Relaxed point defects in Cd3Mg3Se4Te2 (P-4m2)

Each is one defect in a periodic cell, named by the atoms that it adds and removes. Nearby atoms may have rearranged, and its site needn't be the most stable one. Unless it was free, the lattice is the bulk crystal's, which may come from another functional.

One Cd vacancy (Cd23Mg24Se32Te16), relaxed in r2SCAN+rVV10:
95
Lattice="8.7703 8.7703 0 -8.7703 8.7703 0 0 0 18.4266" pbc="T T T"
Cd -4.29 4.481 0
Cd 4.473 4.473 0
Cd -0.076 8.695 0
Cd -4.505 8.93 0.094
Cd -0.051 13.226 0.139
Se 0.522 1.743 0.843
Se 0.005 15.52 1.318
Se -0.003 6.454 1.441
Se 4.342 10.966 1.379
Se -4.439 6.649 1.482
Se 4.4 6.632 1.514
Se 0.026 10.913 1.46
Se -4.196 11.092 1.544
Cd -6.477 10.911 2.831
Cd -2.065 15.293 2.844
Cd -2.212 6.591 2.892
Cd 2.187 6.56 2.943
Cd 2.043 15.304 2.9
Cd 2.194 10.946 2.954
Cd -2.054 10.964 3.076
Cd 6.155 10.873 3.194
Se 2.162 4.313 4.386
Se -2.171 4.367 4.417
Se -6.565 8.762 4.416
Se -2.161 8.72 4.487
Se 2.213 8.747 4.466
Se 6.613 8.695 4.488
Se 2.211 13.139 4.461
Se -2.161 13.189 4.501
Mg 0.021 4.348 5.831
Mg -4.376 4.39 5.842
Mg -8.708 8.785 5.847
Mg -4.394 8.751 5.814
Mg -4.407 13.123 5.788
Mg 0.032 8.747 5.864
Mg 4.394 8.711 5.869
Mg 0.03 13.156 5.863
Te 0 2.191 7.542
Te 0.007 6.54 7.523
Te 4.371 6.518 7.527
Te -4.378 6.572 7.523
Te -4.394 10.947 7.497
Te 4.386 10.947 7.508
Te -0.001 10.952 7.535
Te 0.005 15.357 7.534
Mg 2.205 2.205 9.213
Mg -2.187 6.584 9.213
Mg 2.188 6.558 9.23
Mg 6.571 6.571 9.213
Mg -2.213 10.959 9.197
Mg 2.196 10.966 9.213
Mg 6.567 10.967 9.213
Mg 2.197 15.338 9.214
Te -2.198 4.393 10.903
Te 2.177 4.376 10.93
Te -6.579 8.77 10.885
Te -2.23 8.777 10.904
Te 2.182 8.77 10.892
Te 6.587 8.775 10.893
Te -2.253 13.141 10.9
Te 2.177 13.157 10.919
Mg 0.015 0.062 12.579
Mg -4.381 4.394 12.584
Mg -0.019 4.376 12.612
Mg 4.353 4.364 12.639
Mg -4.422 8.792 12.596
Mg -0.023 8.802 12.563
Mg 4.386 8.8 12.564
Mg -0.059 13.164 12.557
Se -0.05 6.609 13.939
Se 4.418 6.609 13.926
Se -0.076 15.383 13.938
Se -0.008 2.205 14.011
Se -4.403 6.6 14.01
Se -4.457 10.932 14.04
Se -0.023 10.983 13.961
Se 4.368 10.981 13.966
Cd 2.103 14.925 15.233
Cd 2.194 6.716 15.351
Cd -2.179 6.558 15.535
Cd 6.534 10.813 15.527
Cd -2.21 10.957 15.483
Cd 2.175 10.964 15.473
Cd 2.141 2.293 15.595
Cd 6.522 6.705 15.582
Se -2.121 4.331 16.945
Se 2.321 4.574 16.883
Se -2.138 13.17 16.912
Se -2.317 8.767 16.985
Se 2.143 8.797 16.966
Se 2.195 13.112 17.047
Se 6.749 8.775 17.108
Se -7.027 9.292 17.583
Cd 0.159 4.265 18.333
Cd 4.456 8.72 18.287
